Relaxed surfaces of RbCON (Pbcm)

Miller indices refer to the conventional cell with roughly a = 6.3 Å, b = 6.3 Å, c = 7.3 Å. A slab's termination, or an adsorbate's site, needn't be the most stable one. Unless it was free, the lattice is the bulk crystal's, which may come from another functional.

A (100) slab (8 C, 8 N, 8 O and 8 Rb atoms), relaxed in r2SCAN+rVV10:
32
Lattice="6.2589 0 0 0 7.2658 0 0 0 26.8958" pbc="T T F"
O 0.496 1.816 8.048
O 2.634 5.449 8.048
C 1.47 1.816 8.765
C 1.66 5.449 8.765
Rb 4.694 0 8.931
Rb 4.694 3.633 8.931
N 2.425 1.816 9.479
N 0.704 5.449 9.479
N 5.525 1.816 11.151
N 3.863 5.449 11.151
Rb 1.565 0 11.799
Rb 1.565 3.633 11.799
C 4.662 1.816 11.966
C 4.726 5.449 11.966
O 3.781 1.816 12.807
O 5.607 5.449 12.807
O 0.651 1.816 14.089
O 2.478 5.449 14.089
C 1.532 1.816 14.93
C 1.597 5.449 14.93
Rb 4.694 0 15.097
Rb 4.694 3.633 15.097
N 2.396 1.816 15.745
N 0.734 5.449 15.745
N 5.554 1.816 17.417
N 3.834 5.449 17.417
Rb 1.565 0 17.965
Rb 1.565 3.633 17.965
C 4.599 1.816 18.131
C 4.789 5.449 18.131
O 3.625 1.816 18.847
O 5.763 5.449 18.847

A (112) slab (16 C, 16 N, 16 O and 16 Rb atoms), relaxed in r2SCAN+rVV10:
64
Lattice="8.7928 0 0 -0.1175 11.4058 0 0 0 25.8773" pbc="T T F"
N 2.176 1.115 8.163
O 2.257 6.928 8.245
Rb 0.07 2.941 8.689
Rb 4.346 2.861 8.737
N 7.74 5.815 8.74
Rb 4.4 8.69 8.719
C 2.246 0.119 8.796
N 5.529 0.136 8.755
C 6.716 0.1 8.821
C 6.553 5.831 8.802
C 2.234 5.871 8.839
Rb 0.016 8.586 8.772
O 7.932 0.068 8.884
O 5.336 5.846 8.866
N 2.217 4.84 9.433
O 2.191 10.491 9.455
O 6.641 3.293 10.684
N 6.561 8.957 10.719
O 1.015 2.409 11.526
C 2.234 2.393 11.537
C 6.67 2.385 11.497
Rb 0.052 5.262 11.502
N 1.034 8.115 11.524
C 2.222 8.106 11.522
O 3.441 8.104 11.516
C 6.584 8.065 11.504
Rb 4.406 10.986 11.514
N 3.421 2.369 11.559
Rb 4.375 5.199 11.562
Rb -0.031 10.925 11.572
N 6.708 1.502 12.29
O 6.599 7.151 12.309
N 2.202 5.606 13.587
O 2.193 11.363 13.568
Rb 4.536 1.909 14.315
N 5.489 4.74 14.319
C 6.676 4.715 14.34
Rb 0.031 7.589 14.305
Rb 0.065 1.847 14.375
C 2.24 4.723 14.38
O 7.895 4.699 14.352
Rb 4.387 7.528 14.363
C 2.209 10.449 14.373
O 5.352 10.41 14.361
C 6.571 10.408 14.355
N 7.758 10.399 14.353
O 2.269 3.815 15.194
N 2.232 9.557 15.158
N 6.693 2.268 16.445
O 6.602 8.023 16.422
C 6.676 1.237 17.038
O 3.575 1.263 17.012
O 0.979 7.04 16.993
N 1.17 1.293 17.137
C 2.358 1.278 17.075
Rb 4.564 4.247 17.14
C 2.195 7.009 17.056
N 3.381 6.973 17.123
C 6.664 6.99 17.081
Rb -0.016 9.928 17.105
Rb 0.047 4.167 17.189
Rb 4.393 9.824 17.158
O 6.654 0.18 17.632
N 6.734 5.993 17.715

A (012) slab (16 C, 16 N, 16 O and 16 Rb atoms), relaxed in r2SCAN+rVV10:
64
Lattice="6.1758 0 0 0 14.4736 0 0 0 27.784" pbc="T T F"
O 3.781 4.737 8.113
N 5.119 12.026 8.106
Rb 4.673 9.253 8.407
Rb 4.56 2.038 8.451
C 4.569 5.591 8.474
C 4.463 12.913 8.54
N 5.342 6.421 8.832
O 3.776 13.818 8.989
N 0.658 0.65 9.566
O 2.481 7.823 9.732
Rb 1.372 12.284 9.828
Rb 1.529 5.065 9.942
C 1.511 1.359 9.985
C 1.577 8.579 10.028
N 0.699 9.327 10.318
O 2.394 2.092 10.406
N 5.437 3.317 11.005
O 3.742 10.499 11.03
C 4.624 4.037 11.488
C 4.581 11.249 11.497
Rb 4.641 0.395 11.602
Rb 4.727 7.629 11.578
O 3.784 4.769 11.981
N 5.391 11.983 11.963
O 2.371 13.214 12.644
N 0.775 5.99 12.698
Rb 1.479 3.12 13.078
C 1.596 6.742 13.109
Rb 1.505 10.398 13.065
C 1.527 13.967 13.096
N 0.712 0.235 13.538
O 2.445 7.51 13.527
N 5.464 8.709 14.246
O 3.731 1.434 14.257
C 4.579 2.202 14.675
Rb 4.697 5.824 14.706
C 4.648 9.451 14.688
Rb 4.67 13.02 14.719
N 5.401 2.955 15.086
O 3.804 10.204 15.14
O 2.392 4.175 15.803
N 0.785 11.435 15.821
Rb 1.449 1.315 16.206
Rb 1.535 8.549 16.182
C 1.552 4.908 16.296
C 1.595 12.169 16.287
N 0.739 5.627 16.779
O 2.434 12.919 16.754
O 3.781 6.853 17.378
N 5.477 14.091 17.466
C 4.599 0.365 17.756
Rb 4.647 3.879 17.842
C 4.665 7.585 17.799
Rb 4.804 11.134 17.956
O 3.694 1.121 18.052
N 5.517 8.294 18.218
O 2.4 9.6 18.795
N 0.834 2.524 18.952
C 1.713 10.505 19.244
C 1.607 3.353 19.31
Rb 1.616 6.907 19.333
Rb 1.503 14.165 19.377
O 2.395 4.207 19.671
N 1.056 11.392 19.678

A (102) slab (16 C, 16 N, 16 O and 16 Rb atoms), relaxed in r2SCAN+rVV10:
64
Lattice="6.2589 0 0 0 14.3302 0 0 0 27.6725" pbc="T T F"
N 5.417 0.599 8.042
N 3.972 7.765 8.042
Rb 4.756 3.338 8.408
Rb 4.632 10.503 8.408
C 4.72 6.949 8.469
C 4.668 14.115 8.469
O 5.492 6.112 8.913
O 3.896 13.277 8.913
O 2.543 4.853 9.644
O 0.587 12.018 9.644
Rb 1.513 0.461 9.812
Rb 1.616 7.626 9.812
C 1.631 4.116 9.964
C 1.498 11.281 9.964
N 0.738 3.394 10.274
N 2.391 10.559 10.274
N 3.828 2.128 10.995
N 5.56 9.293 10.995
C 4.679 1.433 11.447
C 4.71 8.598 11.447
Rb 4.755 4.993 11.564
Rb 4.633 12.158 11.564
O 5.544 0.714 11.916
O 3.844 7.879 11.916
O 0.725 6.703 12.611
O 2.405 13.868 12.611
Rb 1.578 2.38 12.994
C 1.596 5.963 13.036
Rb 1.552 9.545 12.994
C 1.534 13.128 13.036
N 2.449 5.246 13.445
N 0.681 12.411 13.445
N 5.578 3.963 14.227
N 3.81 11.129 14.227
C 4.725 3.247 14.637
C 4.663 10.412 14.637
Rb 4.707 6.83 14.678
Rb 4.681 13.995 14.678
O 3.854 2.507 15.061
O 5.534 9.672 15.061
O 0.714 1.331 15.757
O 2.415 8.496 15.757
Rb 1.626 4.217 16.108
Rb 1.504 11.382 16.108
C 1.58 0.612 16.225
C 1.549 7.777 16.225
N 0.698 7.082 16.678
N 2.431 14.247 16.678
N 3.867 5.816 17.399
N 5.521 12.981 17.399
C 4.76 5.094 17.708
C 4.628 12.259 17.708
Rb 4.746 1.583 17.86
Rb 4.643 8.749 17.86
O 5.672 4.357 18.028
O 3.716 11.522 18.028
O 2.363 3.098 18.76
O 0.767 10.263 18.76
C 1.59 2.26 19.203
C 1.539 9.426 19.203
Rb 1.627 5.872 19.264
Rb 1.502 13.037 19.264
N 0.842 1.445 19.63
N 2.287 8.61 19.63

A (010) slab (8 C, 8 N, 8 O and 8 Rb atoms), relaxed in r2SCAN+rVV10:
32
Lattice="6.1758 0 0 0 7.2658 0 0 0 27.0555" pbc="T T F"
N 5.568 1.816 8.052
O 3.547 5.449 8.157
C 4.672 1.816 8.823
Rb 1.488 0.023 8.904
Rb 1.488 3.61 8.904
C 4.529 5.449 8.863
O 3.74 1.816 9.626
N 5.485 5.449 9.575
O 2.411 5.449 11.128
N 0.797 1.816 11.165
Rb 4.69 0.009 11.912
Rb 4.69 3.624 11.912
C 1.604 1.816 12.036
C 1.549 5.449 11.99
N 0.711 5.449 12.831
O 2.442 1.816 12.92
O 3.734 5.449 14.136
N 5.465 1.816 14.224
C 4.571 5.449 15.02
C 4.627 1.816 15.066
Rb 1.486 3.642 15.144
Rb 1.486 7.257 15.144
O 3.765 1.816 15.927
N 5.379 5.449 15.89
O 2.436 5.449 17.43
N 0.691 1.816 17.48
C 1.647 1.816 18.193
Rb 4.688 3.656 18.152
C 1.504 5.449 18.233
Rb 4.688 7.243 18.152
O 2.628 1.816 18.899
N 0.607 5.449 19.003

A (201) slab (16 C, 16 N, 16 O and 16 Rb atoms), relaxed in r2SCAN+rVV10:
64
Lattice="6.2589 0 0 0 15.7895 0 0 0 28.8617" pbc="T T F"
O 0.431 15.774 7.921
Rb 4.597 13.844 8.058
C 1.425 15.541 8.574
N 2.4 15.3 9.215
O 2.675 3.432 9.412
N 3.877 11.557 9.396
Rb 4.713 1.414 9.564
C 1.697 3.152 10.066
C 4.645 11.242 10.245
N 0.738 2.869 10.718
O 0.505 6.833 10.825
N 5.558 14.608 10.768
Rb 1.578 12.572 10.892
Rb 4.728 4.817 10.953
O 5.434 10.927 11.118
C 1.491 6.55 11.465
C 4.709 14.35 11.56
N 2.459 6.266 12.103
Rb 1.579 0.294 12.156
N 3.885 2.218 12.281
Rb 4.716 8.3 12.303
O 2.558 10.357 12.404
O 3.84 14.089 12.37
C 4.748 1.935 13.047
C 1.632 9.97 13.088
Rb 1.604 3.697 13.576
O 0.703 13.621 13.636
N 5.556 5.595 13.674
O 5.631 1.642 13.833
N 0.724 9.6 13.759
Rb 4.749 11.554 13.919
C 4.704 5.28 14.438
C 1.575 13.294 14.424
Rb 1.62 7.019 14.943
O 2.502 1.142 15.029
N 3.853 8.974 15.103
O 3.832 4.952 15.226
N 2.427 12.978 15.187
Rb 4.733 14.876 15.286
C 1.619 0.849 15.815
C 4.761 8.604 15.774
O 0.71 4.484 16.492
O 5.688 8.216 16.458
N 0.756 0.565 16.581
Rb 1.587 10.273 16.559
Rb 4.709 2.489 16.706
N 5.588 12.307 16.758
C 1.579 4.223 17.302
C 4.621 12.023 17.397
O 2.304 7.646 17.743
Rb 1.598 13.757 17.908
Rb 4.707 6.001 17.97
O 3.634 11.74 18.037
N 2.429 3.965 18.093
N 3.867 15.704 18.144
C 1.516 7.331 18.617
C 4.826 15.422 18.796
Rb 1.584 1.369 19.297
O 5.804 15.141 19.45
N 0.748 7.016 19.466
N 5.53 3.273 19.647
C 4.554 3.032 20.288
Rb 1.468 4.729 20.804
O 3.56 2.799 20.941
